Relaxed structures: Pm-3m NiAl(110) on P-3m1 CaI2(0001)

6 cells of NiAl(110) on 4 of CaI2(0001), with [1-10] along [1-100]; the film is strained by +4.4% and −4.1% in the plane and −0.7% along its normal. The learned potential PET-MAD placed the film on the substrate, for up to three pairs of terminations. DFT then relaxed up to 6 Å on each side of the interface, with the rest of the substrate held and the rest of the film rigid, and the same atoms of each slab alone.

The interface (36 Al, 12 Ca, 24 I and 36 Ni atoms), relaxed in r2SCAN+rVV10:
108
Lattice="0 7.7468 0 -8.9453 0 0 0 0 44.8" pbc="T T F"
I -6.711 1.289 6.595
I -2.238 1.289 6.595
I -4.475 5.162 6.595
I -0.002 5.162 6.595
Ca -6.713 3.868 8.361
Ca -2.24 3.868 8.361
Ca -4.476 7.742 8.361
Ca -0.004 7.742 8.361
I -4.473 2.583 10.138
I -0.001 2.583 10.138
I -6.71 6.456 10.138
I -2.237 6.456 10.138
I -6.709 1.291 13.602
I -2.236 1.291 13.602
I -4.473 5.165 13.602
I 0 5.165 13.602
Ca -4.473 0 15.382
Ca 0 0 15.382
Ca -6.709 3.873 15.382
Ca -2.236 3.873 15.382
I -4.473 2.582 17.161
I 0 2.582 17.161
I -6.709 6.456 17.161
I -2.236 6.456 17.161
I -6.717 1.299 20.661
I -2.246 1.298 20.661
I -4.481 5.168 20.656
I -0.008 5.17 20.656
Ca -4.482 0.005 22.434
Ca -0.009 0.006 22.435
Ca -6.719 3.881 22.436
Ca -2.244 3.881 22.435
I -4.48 2.586 24.213
I -0.009 2.587 24.214
I -6.717 6.462 24.213
I -2.247 6.462 24.212
Al -7.465 2.61 28.047
Al -4.487 2.61 28.041
Al -1.509 2.61 28.047
Al -7.473 6.483 28.044
Al -4.487 6.483 28.046
Al -1.501 6.483 28.044
Ni -5.979 0.672 28.265
Ni -2.996 0.672 28.265
Ni -0.014 0.675 28.268
Ni -5.978 4.547 28.265
Ni -2.996 4.547 28.265
Ni -0.015 4.545 28.268
Al -7.468 0.673 30.129
Al -4.487 0.672 30.128
Al -1.506 0.673 30.129
Al -7.468 4.546 30.129
Al -4.487 4.547 30.128
Al -1.506 4.546 30.129
Ni -5.976 2.61 30.181
Ni -2.999 2.61 30.181
Ni -0.015 2.61 30.177
Ni -5.98 6.483 30.177
Ni -2.994 6.483 30.177
Ni -0.015 6.483 30.183
Ni -5.978 0.673 32.128
Ni -2.997 0.673 32.128
Ni -0.015 0.674 32.128
Al -7.469 2.61 32.145
Al -4.487 2.61 32.147
Al -1.505 2.61 32.145
Ni -5.978 4.547 32.128
Ni -2.997 4.547 32.128
Ni -0.015 4.546 32.128
Al -7.468 6.483 32.146
Al -4.487 6.483 32.145
Al -1.506 6.483 32.146
Al -7.469 0.673 34.15
Al -4.487 0.673 34.15
Al -1.506 0.673 34.15
Al -7.469 4.547 34.15
Al -4.487 4.547 34.15
Al -1.506 4.547 34.15
Ni -5.978 2.61 34.154
Ni -2.996 2.61 34.154
Ni -0.014 2.61 34.154
Ni -5.978 6.484 34.154
Ni -2.996 6.484 34.154
Ni -0.014 6.484 34.154
Ni -5.979 0.674 36.096
Ni -2.997 0.674 36.096
Ni -0.015 0.674 36.096
Ni -5.979 4.547 36.096
Ni -2.997 4.547 36.096
Ni -0.015 4.547 36.096
Al -7.47 2.611 36.153
Al -4.488 2.611 36.153
Al -1.506 2.611 36.153
Al -7.47 6.484 36.153
Al -4.488 6.484 36.153
Al -1.506 6.484 36.153
Ni -5.978 2.612 38.035
Ni -2.996 2.612 38.035
Ni -0.015 2.612 38.035
Ni -5.978 6.486 38.035
Ni -2.996 6.486 38.035
Ni -0.015 6.486 38.035
Al -7.469 0.677 38.212
Al -4.487 0.677 38.212
Al -1.505 0.677 38.212
Al -7.469 4.551 38.212
Al -4.487 4.551 38.212
Al -1.505 4.551 38.212

The strained slab of Pm-3m NiAl(110) alone (36 Al and 36 Ni atoms), relaxed in r2SCAN+rVV10:
72
Lattice="0 7.7468 0 -8.9453 0 0 0 0 24" pbc="T T F"
Al -7.469 2.608 6.886
Al -4.487 2.609 6.887
Al -1.505 2.609 6.887
Al -7.469 6.482 6.886
Al -4.487 6.482 6.887
Al -1.505 6.482 6.887
Ni -5.978 0.672 7.108
Ni -2.996 0.672 7.108
Ni -0.015 0.672 7.108
Ni -5.979 4.545 7.108
Ni -2.996 4.545 7.108
Ni -0.013 4.545 7.108
Al -7.469 0.672 8.969
Al -4.487 0.672 8.969
Al -1.505 0.671 8.969
Ni -5.978 2.608 9.02
Ni -2.995 2.608 9.02
Ni -0.015 2.608 9.02
Al -7.469 4.545 8.969
Al -4.487 4.545 8.969
Al -1.505 4.545 8.969
Ni -5.978 6.482 9.02
Ni -2.996 6.482 9.02
Ni -0.014 6.482 9.02
Ni -5.977 0.671 10.97
Ni -2.997 0.671 10.97
Ni -0.014 0.671 10.97
Al -7.469 2.608 10.985
Al -4.487 2.608 10.985
Al -1.505 2.608 10.985
Ni -5.978 4.545 10.97
Ni -2.996 4.545 10.97
Ni -0.014 4.545 10.97
Al -7.468 6.482 10.985
Al -4.487 6.481 10.985
Al -1.505 6.482 10.985
Al -7.469 0.671 12.99
Al -4.487 0.671 12.99
Al -1.505 0.671 12.99
Ni -5.978 2.608 12.994
Ni -2.996 2.608 12.994
Ni -0.014 2.608 12.994
Al -7.469 4.545 12.99
Al -4.487 4.545 12.99
Al -1.505 4.545 12.99
Ni -5.978 6.481 12.994
Ni -2.996 6.481 12.994
Ni -0.014 6.481 12.994
Ni -5.979 0.671 14.936
Ni -2.997 0.671 14.936
Ni -0.015 0.671 14.936
Ni -5.979 4.545 14.936
Ni -2.997 4.545 14.936
Ni -0.015 4.545 14.936
Al -7.47 2.608 14.994
Al -4.488 2.608 14.994
Al -1.506 2.608 14.994
Al -7.47 6.482 14.994
Al -4.488 6.482 14.994
Al -1.506 6.482 14.994
Ni -5.978 2.61 16.875
Ni -2.996 2.61 16.875
Ni -0.014 2.61 16.875
Ni -5.978 6.484 16.875
Ni -2.996 6.484 16.875
Ni -0.014 6.484 16.875
Al -7.469 0.675 17.052
Al -4.487 0.675 17.052
Al -1.505 0.675 17.052
Al -7.469 4.548 17.052
Al -4.487 4.548 17.052
Al -1.505 4.548 17.052
